Relaxed crystal structures

Ta36Al12SiC11 (P2/m), no spin, relaxed in r2SCAN:
{"group": "P2/m", "cell": {"a": 10.935, "b": 9.623, "c": 8.542, "beta": 90.05}, "sites": [["Si", "1a", 0, 0, 0], ["C", "2i", 0, 0.3361, 0], ["C", "1c", 0, 0, 0.5], ["C", "2k", 0, 0.3334, 0.5], ["C", "1e", 0.5, 0.5, 0], ["C", "2j", 0.5, 0.1668, 0], ["C", "1h", 0.5, 0.5, 0.5], ["C", "2l", 0.5, 0.1661, 0.5], ["Ta", "2m", 0.0529, 0, 0.2684], ["Ta", "4o", 0.0446, 0.3343, 0.2503], ["Ta", "2n", 0.5404, 0.5, 0.2501], ["Ta", "4o", 0.5458, 0.1669, 0.2502], ["Ta", "2m", 0.3687, 0, 0.0469], ["Ta", "4o", 0.3681, 0.3336, 0.043], ["Ta", "2n", 0.8665, 0.5, 0.0444], ["Ta", "4o", 0.8571, 0.1815, 0.0488], ["Ta", "2m", 0.3663, 0, 0.4544], ["Ta", "4o", 0.3677, 0.3334, 0.4556], ["Ta", "2n", 0.8674, 0.5, 0.4593], ["Ta", "4o", 0.865, 0.1693, 0.4533], ["Al", "2m", 0.7456, 0, 0.2483], ["Al", "4o", 0.7411, 0.3398, 0.2543], ["Al", "2n", 0.2456, 0.5, 0.2492], ["Al", "4o", 0.2467, 0.1698, 0.2503]]}

Ta54F (P-4m2), no spin, relaxed in r2SCAN:
{"group": "P-4m2", "cell": {"a": 9.971, "c": 9.921}, "sites": [["F", "1a", 0, 0, 0], ["Ta", "4j", 0.1912, 0, 0.9074], ["Ta", "2g", 0, 0.5, 0.0832], ["Ta", "8l", 0.1666, 0.3337, 0.9154], ["Ta", "4k", 0.3349, 0.5, 0.0833], ["Ta", "4j", 0.173, 0, 0.2582], ["Ta", "2g", 0, 0.5, 0.7506], ["Ta", "8l", 0.1699, 0.3369, 0.2535], ["Ta", "4k", 0.334, 0.5, 0.7501], ["Ta", "4j", 0.1668, 0, 0.5843], ["Ta", "2g", 0, 0.5, 0.4175], ["Ta", "8l", 0.1659, 0.3339, 0.5824], ["Ta", "4k", 0.3336, 0.5, 0.4167]]}

Ta36Al12BC11 (P2/m), no spin, relaxed in r2SCAN:
{"group": "P2/m", "cell": {"a": 10.964, "b": 9.516, "c": 8.519, "beta": 90}, "sites": [["B", "1a", 0, 0, 0], ["C", "2i", 0, 0.334, 0], ["C", "1c", 0, 0, 0.5], ["C", "2k", 0, 0.3335, 0.5], ["C", "1e", 0.5, 0.5, 0], ["C", "2j", 0.5, 0.1667, 0], ["C", "1h", 0.5, 0.5, 0.5], ["C", "2l", 0.5, 0.1666, 0.5], ["Ta", "2m", 0.0449, 0, 0.2534], ["Ta", "4o", 0.0439, 0.3334, 0.2499], ["Ta", "2n", 0.5436, 0.5, 0.25], ["Ta", "4o", 0.5444, 0.1666, 0.25], ["Ta", "2m", 0.3671, 0, 0.0445], ["Ta", "4o", 0.3671, 0.3333, 0.0435], ["Ta", "2n", 0.8667, 0.5, 0.0444], ["Ta", "4o", 0.8651, 0.1692, 0.0449], ["Ta", "2m", 0.3667, 0, 0.4557], ["Ta", "4o", 0.367, 0.3333, 0.4561], ["Ta", "2n", 0.8668, 0.5, 0.4563], ["Ta", "4o", 0.8663, 0.1673, 0.456], ["Al", "2m", 0.7449, 0, 0.2496], ["Al", "4o", 0.7436, 0.334, 0.2507], ["Al", "2n", 0.2443, 0.5, 0.2498], ["Al", "4o", 0.2446, 0.1672, 0.25]]}

Ta36Al12BC12 (P1), no spin, relaxed in r2SCAN:
{"group": "P1", "cell": {"a": 10.984, "b": 9.458, "c": 8.636, "alpha": 89.99, "beta": 89.99, "gamma": 89.98}, "sites": [["B", "1a", 0.0031, -0.0019, -0.0024], ["C", "1a", 0.8899, 0.1677, 0.2504], ["C", "1a", 0.0023, 0.3355, -0.0024], ["C", "1a", -0.0008, 0.666, 0.0003], ["C", "1a", 0.0023, -0.0018, 0.5023], ["C", "1a", 0.0022, 0.3352, 0.5021], ["C", "1a", -0.0008, 0.6666, 0.4993], ["C", "1a", 0.4986, 0.1667, -0.0012], ["C", "1a", 0.5, 0.5009, 0.0011], ["C", "1a", 0.4999, 0.8324, 0.001], ["C", "1a", 0.4986, 0.1666, 0.5009], ["C", "1a", 0.5, 0.5008, 0.499], ["C", "1a", 0.5, 0.8326, 0.499], ["Ta", "1a", 0.0331, 0.0055, 0.2531], ["Ta", "1a", 0.0324, 0.3283, 0.2496], ["Ta", "1a", 0.0445, 0.6665, 0.2497], ["Ta", "1a", 0.9599, -0.0043, 0.7476], ["Ta", "1a", 0.9608, 0.3374, 0.75], ["Ta", "1a", 0.9571, 0.6664, 0.75], ["Ta", "1a", 0.3669, -0.0009, 0.0402], ["Ta", "1a", 0.3668, 0.3345, 0.0391], ["Ta", "1a", 0.3674, 0.6668, 0.0471], ["Ta", "1a", 0.6323, 0.0009, 0.962], ["Ta", "1a", 0.6323, 0.3323, 0.963], ["Ta", "1a", 0.6335, 0.6666, 0.9597], ["Ta", "1a", 0.3664, -0.0009, 0.4596], ["Ta", "1a", 0.3668, 0.3345, 0.4601], ["Ta", "1a", 0.3676, 0.6669, 0.4521], ["Ta", "1a", 0.6328, 0.001, 0.5376], ["Ta", "1a", 0.6325, 0.3323, 0.5372], ["Ta", "1a", 0.6336, 0.6666, 0.5406], ["Ta", "1a", 0.532, 0.1666, 0.2498], ["Ta", "1a", 0.5455, 0.499, 0.25], ["Ta", "1a", 0.5462, 0.8345, 0.2499], ["Ta", "1a", 0.4537, 0.1667, 0.7498], ["Ta", "1a", 0.4609, 0.5007, 0.75], ["Ta", "1a", 0.4594, 0.8325, 0.75], ["Ta", "1a", 0.8682, 0.1691, 0.0193], ["Ta", "1a", 0.8656, 0.5009, 0.0401], ["Ta", "1a", 0.8642, 0.8304, 0.041], ["Ta", "1a", 0.138, 0.1694, 0.9518], ["Ta", "1a", 0.1332, 0.5007, 0.959], ["Ta", "1a", 0.1355, 0.8288, 0.9576], ["Ta", "1a", 0.8696, 0.1669, 0.4811], ["Ta", "1a", 0.8656, 0.5009, 0.4603], ["Ta", "1a", 0.8652, 0.832, 0.4593], ["Ta", "1a", 0.1367, 0.1672, 0.5474], ["Ta", "1a", 0.1329, 0.5008, 0.5398], ["Ta", "1a", 0.1335, 0.8318, 0.5413], ["Al", "1a", 0.7499, 0.0099, 0.2493], ["Al", "1a", 0.7489, 0.3242, 0.2506], ["Al", "1a", 0.7457, 0.6659, 0.2505], ["Al", "1a", 0.2554, -0.0044, 0.7503], ["Al", "1a", 0.2566, 0.339, 0.7491], ["Al", "1a", 0.2579, 0.6652, 0.7488], ["Al", "1a", 0.2429, 0.1673, 0.2498], ["Al", "1a", 0.2422, 0.4963, 0.2497], ["Al", "1a", 0.2421, 0.8369, 0.2498], ["Al", "1a", 0.7469, 0.167, 0.7499], ["Al", "1a", 0.7539, 0.4982, 0.7502], ["Al", "1a", 0.7537, 0.8344, 0.75]]}

Ta16H (P-4m2), no spin, relaxed in r2SCAN:
{"group": "P-4m2", "cell": {"a": 6.622, "c": 6.651}, "sites": [["H", "1a", 0, 0, 0], ["Ta", "4j", 0.2581, 0, 0.8697], ["Ta", "4j", 0.2514, 0, 0.3773], ["Ta", "4k", 0.2491, 0.5, 0.8752], ["Ta", "4k", 0.2498, 0.5, 0.3761]]}
